Relaxed structures from a DFT study of cyclo[C(CHCH)CCCHCH] adsorbed on Si-terminated NiSi2(111)

They can include metastable forms and reference structures, such as a clean host or a free molecule. Learned potentials proposed many of the starting structures, and made any amorphous part.

A slab (C7H4Ni36Si72), relaxed in rev-vdW-DF2 with the first 54 atoms held:
119
Lattice="11.5344 0 0 -5.7672 9.9891 0 0 0 27.5" pbc="T T F"
Si 0 2.22 6
Si 3.845 2.22 6
Si 7.69 2.22 6
Si -1.922 5.55 6
Si 1.922 5.55 6
Si 5.767 5.55 6
Si -3.845 8.879 6
Si 0 8.879 6
Si 3.845 8.879 6
Ni 1.922 1.11 6.785
Ni 5.767 1.11 6.785
Ni 9.612 1.11 6.785
Ni 0 4.44 6.785
Ni 3.845 4.44 6.785
Ni 7.69 4.44 6.785
Ni -1.922 7.769 6.785
Ni 1.922 7.769 6.785
Ni 5.767 7.769 6.785
Si 0 0 7.57
Si 3.845 0 7.57
Si 7.69 0 7.57
Si -1.922 3.33 7.57
Si 1.922 3.33 7.57
Si 5.767 3.33 7.57
Si -3.845 6.659 7.57
Si 0 6.659 7.57
Si 3.845 6.659 7.57
Si 1.922 1.11 9.139
Si 5.767 1.11 9.139
Si 9.612 1.11 9.139
Si 0 4.44 9.139
Si 3.845 4.44 9.139
Si 7.69 4.44 9.139
Si -1.922 7.769 9.139
Si 1.922 7.769 9.139
Si 5.767 7.769 9.139
Ni 0 0 9.924
Ni 3.845 0 9.924
Ni 7.69 0 9.924
Ni -1.922 3.33 9.924
Ni 1.922 3.33 9.924
Ni 5.767 3.33 9.924
Ni -3.845 6.659 9.924
Ni 0 6.659 9.924
Ni 3.845 6.659 9.924
Si 0 2.22 10.709
Si 3.845 2.22 10.709
Si 7.69 2.22 10.709
Si -1.922 5.55 10.709
Si 1.922 5.55 10.709
Si 5.767 5.55 10.709
Si -3.845 8.879 10.709
Si 0 8.879 10.709
Si 3.845 8.879 10.709
Si -1.897 3.31 12.272
Si 1.962 3.314 12.284
Si 5.8 3.303 12.278
Si -3.832 6.642 12.271
Si 0.038 6.648 12.274
Si 3.886 6.644 12.282
Si -5.744 9.976 12.283
Si -1.896 9.97 12.275
Si 1.969 9.962 12.266
Ni 7.73 2.183 13.046
Ni -1.907 5.54 13.033
Ni 0.048 8.865 13.041
Ni 0.027 2.212 13.072
Ni 3.885 2.192 13.055
Ni 1.967 5.546 13.055
Ni 5.801 5.517 13.078
Ni -3.827 8.859 13.052
Ni 3.883 8.858 13.1
Si 1.955 1.087 13.844
Si 0.035 4.444 13.793
Si 7.724 4.401 13.84
Si -1.89 7.762 13.8
Si 5.81 1.083 13.856
Si 9.651 1.088 13.891
Si 3.878 4.407 13.871
Si 5.807 7.731 13.889
Si 1.958 7.751 13.896
Si 3.927 2.141 15.441
Si 7.72 2.137 15.424
Si 0.047 2.219 15.447
Si -1.908 5.544 15.389
Si 2.021 5.529 15.447
Si 0.072 8.86 15.418
Si 5.823 5.461 15.493
Si -3.814 8.846 15.457
Si 3.924 8.84 15.496
Ni 0.057 4.519 16.033
Ni 1.958 1.077 16.141
Ni 7.777 4.336 16.126
Ni -1.875 7.776 16.064
Ni 5.827 1.046 16.177
Ni 9.693 1.101 16.219
Ni 3.881 4.342 16.183
Ni 1.985 7.737 16.227
Ni 5.84 7.68 16.196
Si 1.916 3.252 16.91
Si 5.838 3.275 16.936
Si -3.712 6.554 16.936
Si 3.91 6.577 16.939
Si -0.042 6.698 16.925
Si -5.69 9.919 16.932
Si -1.891 9.953 16.904
Si 1.991 9.968 16.911
Si -1.822 3.341 16.97
C -0.58 4.306 18.044
C 0.838 3.984 18.265
C -3.272 6.447 18.744
C -0.842 5.55 18.845
C 1.362 4.905 19.214
C -2.103 6.105 19.35
H 7.486 6.845 19.411
H 2.403 4.934 19.535
C 0.374 5.798 19.585
H 0.477 6.612 20.303
H -2.048 6.33 20.424

A slab (C7H4Ni36Si72), relaxed in rev-vdW-DF2 with the first 54 atoms held:
119
Lattice="11.5344 0 0 -5.7672 9.9891 0 0 0 27.5" pbc="T T F"
Si 0 2.22 6
Si 3.845 2.22 6
Si 7.69 2.22 6
Si -1.922 5.55 6
Si 1.922 5.55 6
Si 5.767 5.55 6
Si -3.845 8.879 6
Si 0 8.879 6
Si 3.845 8.879 6
Ni 1.922 1.11 6.785
Ni 5.767 1.11 6.785
Ni 9.612 1.11 6.785
Ni 0 4.44 6.785
Ni 3.845 4.44 6.785
Ni 7.69 4.44 6.785
Ni -1.922 7.769 6.785
Ni 1.922 7.769 6.785
Ni 5.767 7.769 6.785
Si 0 0 7.57
Si 3.845 0 7.57
Si 7.69 0 7.57
Si -1.922 3.33 7.57
Si 1.922 3.33 7.57
Si 5.767 3.33 7.57
Si -3.845 6.659 7.57
Si 0 6.659 7.57
Si 3.845 6.659 7.57
Si 1.922 1.11 9.139
Si 5.767 1.11 9.139
Si 9.612 1.11 9.139
Si 0 4.44 9.139
Si 3.845 4.44 9.139
Si 7.69 4.44 9.139
Si -1.922 7.769 9.139
Si 1.922 7.769 9.139
Si 5.767 7.769 9.139
Ni 0 0 9.924
Ni 3.845 0 9.924
Ni 7.69 0 9.924
Ni -1.922 3.33 9.924
Ni 1.922 3.33 9.924
Ni 5.767 3.33 9.924
Ni -3.845 6.659 9.924
Ni 0 6.659 9.924
Ni 3.845 6.659 9.924
Si 0 2.22 10.709
Si 3.845 2.22 10.709
Si 7.69 2.22 10.709
Si -1.922 5.55 10.709
Si 1.922 5.55 10.709
Si 5.767 5.55 10.709
Si -3.845 8.879 10.709
Si 0 8.879 10.709
Si 3.845 8.879 10.709
Si -1.902 3.312 12.281
Si 1.946 3.319 12.274
Si 5.816 3.314 12.272
Si -3.804 6.648 12.283
Si 0.017 6.633 12.266
Si 3.881 6.641 12.274
Si -5.745 9.974 12.284
Si -1.885 9.969 12.272
Si 1.952 9.963 12.277
Ni 3.895 2.21 13.034
Ni 1.943 5.536 13.041
Ni 0.026 8.842 13.047
Ni 0.021 2.216 13.057
Ni 7.722 2.188 13.077
Ni -1.891 5.527 13.098
Ni 5.818 5.533 13.051
Ni -3.805 8.872 13.073
Ni 3.871 8.853 13.055
Si 1.956 1.115 13.796
Si 5.803 1.072 13.838
Si 3.885 4.433 13.8
Si 5.805 7.748 13.847
Si 9.649 1.079 13.873
Si 0.037 4.423 13.897
Si 7.721 4.402 13.887
Si -1.891 7.748 13.89
Si 1.952 7.742 13.855
Si 0.006 2.202 15.449
Si 3.933 2.215 15.389
Si 1.953 5.53 15.418
Si 0.071 8.797 15.426
Si 3.867 8.803 15.44
Si -3.787 8.881 15.449
Si 7.738 2.132 15.492
Si -1.899 5.512 15.497
Si 5.841 5.521 15.455
Ni 1.967 1.191 16.035
Ni 5.786 1.008 16.126
Ni 3.903 4.449 16.064
Ni 5.837 7.74 16.143
Ni 9.68 1.015 16.185
Ni 0.042 4.408 16.228
Ni 7.719 4.351 16.194
Ni 1.968 7.706 16.176
Ni -1.899 7.761 16.218
Si 5.736 3.227 16.937
Si 9.649 3.249 16.939
Si 2.071 3.369 16.929
Si 0.034 6.638 16.915
Si 3.916 6.625 16.9
Si 7.714 6.591 16.934
Si -5.662 9.912 16.912
Si 1.954 9.935 16.934
Si 3.845 0.016 16.972
C 2.599 0.982 18.046
C 1.181 0.661 18.265
C 5.29 3.118 18.744
C 2.856 2.232 18.841
C 0.653 1.588 19.207
C 4.119 2.781 19.349
H 6.07 3.503 19.415
H -0.389 1.619 19.524
C 1.639 2.483 19.576
H 1.534 3.301 20.29
H 4.066 2.996 20.425

A slab (C7H4Ni36Si72), relaxed in rev-vdW-DF2 with the first 54 atoms held:
119
Lattice="11.5344 0 0 -5.7672 9.9891 0 0 0 27.5" pbc="T T F"
Si 0 2.22 6
Si 3.845 2.22 6
Si 7.69 2.22 6
Si -1.922 5.55 6
Si 1.922 5.55 6
Si 5.767 5.55 6
Si -3.845 8.879 6
Si 0 8.879 6
Si 3.845 8.879 6
Ni 1.922 1.11 6.785
Ni 5.767 1.11 6.785
Ni 9.612 1.11 6.785
Ni 0 4.44 6.785
Ni 3.845 4.44 6.785
Ni 7.69 4.44 6.785
Ni -1.922 7.769 6.785
Ni 1.922 7.769 6.785
Ni 5.767 7.769 6.785
Si 0 0 7.57
Si 3.845 0 7.57
Si 7.69 0 7.57
Si -1.922 3.33 7.57
Si 1.922 3.33 7.57
Si 5.767 3.33 7.57
Si -3.845 6.659 7.57
Si 0 6.659 7.57
Si 3.845 6.659 7.57
Si 1.922 1.11 9.139
Si 5.767 1.11 9.139
Si 9.612 1.11 9.139
Si 0 4.44 9.139
Si 3.845 4.44 9.139
Si 7.69 4.44 9.139
Si -1.922 7.769 9.139
Si 1.922 7.769 9.139
Si 5.767 7.769 9.139
Ni 0 0 9.924
Ni 3.845 0 9.924
Ni 7.69 0 9.924
Ni -1.922 3.33 9.924
Ni 1.922 3.33 9.924
Ni 5.767 3.33 9.924
Ni -3.845 6.659 9.924
Ni 0 6.659 9.924
Ni 3.845 6.659 9.924
Si 0 2.22 10.709
Si 3.845 2.22 10.709
Si 7.69 2.22 10.709
Si -1.922 5.55 10.709
Si 1.922 5.55 10.709
Si 5.767 5.55 10.709
Si -3.845 8.879 10.709
Si 0 8.879 10.709
Si 3.845 8.879 10.709
Si 1.954 3.308 12.274
Si 5.814 3.291 12.281
Si 9.623 3.302 12.272
Si -3.819 6.646 12.27
Si 0.028 6.638 12.263
Si 3.884 6.644 12.28
Si -5.747 9.976 12.273
Si -1.887 9.974 12.273
Si 1.954 9.96 12.274
Ni -1.902 5.535 13.039
Ni 1.955 5.525 13.044
Ni 0.011 2.205 13.054
Ni 3.886 2.2 13.067
Ni 7.731 2.165 13.116
Ni 5.812 5.512 13.055
Ni -3.815 8.875 13.065
Ni 0.03 8.852 13.052
Ni 3.879 8.87 13.088
Si 1.954 1.113 13.83
Si 0.024 4.43 13.824
Si 3.884 4.418 13.849
Si 1.949 7.742 13.843
Si 5.808 7.729 13.827
Si -1.89 7.75 13.837
Si 5.793 1.069 13.895
Si 7.732 4.396 13.863
Si 9.653 1.076 13.955
Si 0.006 2.206 15.403
Si 1.974 5.501 15.408
Si 5.867 5.468 15.438
Si -1.89 5.578 15.406
Si 0.088 8.807 15.431
Si -3.779 8.869 15.414
Si 7.752 2.109 15.516
Si 3.934 2.186 15.457
Si 3.86 8.8 15.461
Ni 1.956 1.19 16.095
Ni 0.005 4.424 16.127
Ni 5.85 7.686 16.118
Ni -1.881 7.772 16.147
Ni 5.796 1.019 16.218
Ni 7.788 4.349 16.17
Ni 3.93 4.41 16.152
Ni 1.975 7.672 16.159
Ni 9.72 0.986 16.351
Si -5.664 9.839 16.826
Si -1.831 3.296 16.915
Si 1.959 3.424 16.872
Si -3.766 6.583 16.912
Si 0.013 6.621 16.901
Si 3.929 6.617 16.878
Si 5.827 3.271 16.961
Si -1.943 9.931 16.966
Si 1.927 9.86 16.99
C 1.19 0.661 18.07
C 2.626 0.586 18.277
C 9.775 1.946 18.254
H 8.793 1.961 18.756
C 0.653 1.597 19.057
C -0.672 1.994 19.192
C 2.928 1.45 19.395
H 3.933 1.628 19.776
C 1.764 2.006 19.883
H -0.917 2.482 20.147
H 1.683 2.689 20.728

A slab (C7H4Ni36Si72), relaxed in rev-vdW-DF2 with the first 54 atoms held:
119
Lattice="11.5344 0 0 -5.7672 9.9891 0 0 0 27.5" pbc="T T F"
Si 0 2.22 6
Si 3.845 2.22 6
Si 7.69 2.22 6
Si -1.922 5.55 6
Si 1.922 5.55 6
Si 5.767 5.55 6
Si -3.845 8.879 6
Si 0 8.879 6
Si 3.845 8.879 6
Ni 1.922 1.11 6.785
Ni 5.767 1.11 6.785
Ni 9.612 1.11 6.785
Ni 0 4.44 6.785
Ni 3.845 4.44 6.785
Ni 7.69 4.44 6.785
Ni -1.922 7.769 6.785
Ni 1.922 7.769 6.785
Ni 5.767 7.769 6.785
Si 0 0 7.57
Si 3.845 0 7.57
Si 7.69 0 7.57
Si -1.922 3.33 7.57
Si 1.922 3.33 7.57
Si 5.767 3.33 7.57
Si -3.845 6.659 7.57
Si 0 6.659 7.57
Si 3.845 6.659 7.57
Si 1.922 1.11 9.139
Si 5.767 1.11 9.139
Si 9.612 1.11 9.139
Si 0 4.44 9.139
Si 3.845 4.44 9.139
Si 7.69 4.44 9.139
Si -1.922 7.769 9.139
Si 1.922 7.769 9.139
Si 5.767 7.769 9.139
Ni 0 0 9.924
Ni 3.845 0 9.924
Ni 7.69 0 9.924
Ni -1.922 3.33 9.924
Ni 1.922 3.33 9.924
Ni 5.767 3.33 9.924
Ni -3.845 6.659 9.924
Ni 0 6.659 9.924
Ni 3.845 6.659 9.924
Si 0 2.22 10.709
Si 3.845 2.22 10.709
Si 7.69 2.22 10.709
Si -1.922 5.55 10.709
Si 1.922 5.55 10.709
Si 5.767 5.55 10.709
Si -3.845 8.879 10.709
Si 0 8.879 10.709
Si 3.845 8.879 10.709
Si -1.882 3.312 12.275
Si 1.953 3.306 12.279
Si 5.789 3.307 12.281
Si -3.827 6.646 12.275
Si 0.043 6.64 12.268
Si 3.864 6.649 12.284
Si -5.732 9.975 12.276
Si -1.881 9.954 12.269
Si 1.977 9.973 12.28
Ni 3.876 2.171 13.046
Ni -1.884 5.545 13.037
Ni 0.035 2.204 13.06
Ni 7.724 2.204 13.066
Ni 1.943 5.524 13.078
Ni 5.774 5.539 13.052
Ni -3.808 8.854 13.053
Ni 0.065 8.858 13.05
Ni 3.9 8.866 13.091
Si 5.811 1.076 13.849
Si 3.865 4.396 13.816
Si 7.72 4.437 13.774
Si -1.864 7.761 13.828
Si 1.945 1.076 13.859
Si 9.653 1.1 13.892
Si 0.022 4.413 13.882
Si 1.982 7.739 13.87
Si 5.819 7.745 13.894
Si 3.86 2.111 15.422
Si 7.743 2.208 15.44
Si -1.853 5.54 15.394
Si 5.735 5.526 15.45
Si 0.121 8.835 15.429
Si -3.774 8.857 15.435
Si 0.079 2.17 15.453
Si 1.957 5.481 15.495
Si 3.934 8.886 15.507
Ni 7.683 4.493 16.006
Ni 3.86 4.307 16.084
Ni -1.801 7.767 16.12
Ni 1.965 1.037 16.181
Ni 5.846 1.052 16.155
Ni 9.654 1.144 16.222
Ni -0.021 4.388 16.21
Ni 2.044 7.713 16.17
Ni 5.864 7.731 16.206
Si 5.803 3.241 16.86
Si 1.945 3.268 16.928
Si 0.092 6.627 16.906
Si -3.664 6.668 16.901
Si 1.991 9.932 16.925
Si -1.847 9.956 16.891
Si 9.54 3.365 17.012
Si 3.948 6.553 16.981
Si -5.728 9.953 16.958
C 8.207 4.308 18.049
C 6.774 4.069 18.236
C -3.079 5.63 18.679
C 3.87 5.94 18.762
H -2.084 5.98 18.963
C 6.234 5.118 19.067
H 2.871 6.022 19.216
C 7.259 6 19.386
C 4.831 5.326 19.481
H 7.152 6.902 19.99
H 4.57 4.948 20.479

A slab (C7H4Ni36Si72), relaxed in rev-vdW-DF2 with the first 54 atoms held:
119
Lattice="11.5344 0 0 -5.7672 9.9891 0 0 0 27.5" pbc="T T F"
Si 0 2.22 6
Si 3.845 2.22 6
Si 7.69 2.22 6
Si -1.922 5.55 6
Si 1.922 5.55 6
Si 5.767 5.55 6
Si -3.845 8.879 6
Si 0 8.879 6
Si 3.845 8.879 6
Ni 1.922 1.11 6.785
Ni 5.767 1.11 6.785
Ni 9.612 1.11 6.785
Ni 0 4.44 6.785
Ni 3.845 4.44 6.785
Ni 7.69 4.44 6.785
Ni -1.922 7.769 6.785
Ni 1.922 7.769 6.785
Ni 5.767 7.769 6.785
Si 0 0 7.57
Si 3.845 0 7.57
Si 7.69 0 7.57
Si -1.922 3.33 7.57
Si 1.922 3.33 7.57
Si 5.767 3.33 7.57
Si -3.845 6.659 7.57
Si 0 6.659 7.57
Si 3.845 6.659 7.57
Si 1.922 1.11 9.139
Si 5.767 1.11 9.139
Si 9.612 1.11 9.139
Si 0 4.44 9.139
Si 3.845 4.44 9.139
Si 7.69 4.44 9.139
Si -1.922 7.769 9.139
Si 1.922 7.769 9.139
Si 5.767 7.769 9.139
Ni 0 0 9.924
Ni 3.845 0 9.924
Ni 7.69 0 9.924
Ni -1.922 3.33 9.924
Ni 1.922 3.33 9.924
Ni 5.767 3.33 9.924
Ni -3.845 6.659 9.924
Ni 0 6.659 9.924
Ni 3.845 6.659 9.924
Si 0 2.22 10.709
Si 3.845 2.22 10.709
Si 7.69 2.22 10.709
Si -1.922 5.55 10.709
Si 1.922 5.55 10.709
Si 5.767 5.55 10.709
Si -3.845 8.879 10.709
Si 0 8.879 10.709
Si 3.845 8.879 10.709
Si -1.881 3.325 12.272
Si 1.964 3.317 12.282
Si 5.798 3.315 12.273
Si -3.819 6.641 12.276
Si 0.028 6.63 12.283
Si 3.863 6.634 12.267
Si -5.734 9.975 12.274
Si -1.894 9.961 12.285
Si 1.956 9.96 12.273
Ni 7.738 2.209 13.034
Ni 5.784 5.531 13.045
Ni 3.875 8.846 13.042
Ni 0.044 2.215 13.052
Ni 3.889 2.198 13.074
Ni -1.899 5.534 13.077
Ni 1.955 5.529 13.101
Ni 0.041 8.84 13.055
Ni -3.824 8.854 13.052
Si 1.955 1.089 13.847
Si 5.822 1.074 13.795
Si 9.662 1.087 13.798
Si 7.711 4.427 13.842
Si 0.019 4.425 13.89
Si 3.878 4.415 13.893
Si 1.962 7.748 13.898
Si 5.793 7.743 13.857
Si -1.896 7.754 13.872
Si 7.781 2.205 15.39
Si 5.784 5.56 15.423
Si -3.848 8.843 15.438
Si 0.041 8.8 15.449
Si 3.898 8.824 15.421
Si 0.065 2.206 15.455
Si 3.927 2.176 15.451
Si -1.921 5.54 15.493
Si 1.954 5.498 15.498
Ni 5.91 1.016 16.034
Ni 1.984 1.09 16.144
Ni 9.702 1.064 16.061
Ni 7.663 4.411 16.129
Ni -0.007 4.417 16.197
Ni 3.904 4.371 16.22
Ni 1.972 7.73 16.229
Ni 5.789 7.746 16.176
Ni -1.918 7.782 16.182
Si 3.883 0.036 16.912
Si 7.85 0.022 16.93
Si 1.929 3.293 16.935
Si 9.563 3.26 16.938
Si 0.001 6.641 16.942
Si 3.896 6.607 16.915
Si 7.71 6.622 16.933
Si -5.71 9.977 16.902
Si 5.832 3.231 16.976
C 6.043 1.668 18.045
C 5.058 0.601 18.266
C 9.233 2.943 18.747
C 7.259 1.266 18.835
C -0.168 9.669 19.207
C 8.355 2.097 19.349
H -1.587 3.438 19.418
H -0.661 8.751 19.525
C 6.868 0.087 19.573
H 1.761 9.575 20.282
H 8.502 1.956 20.429
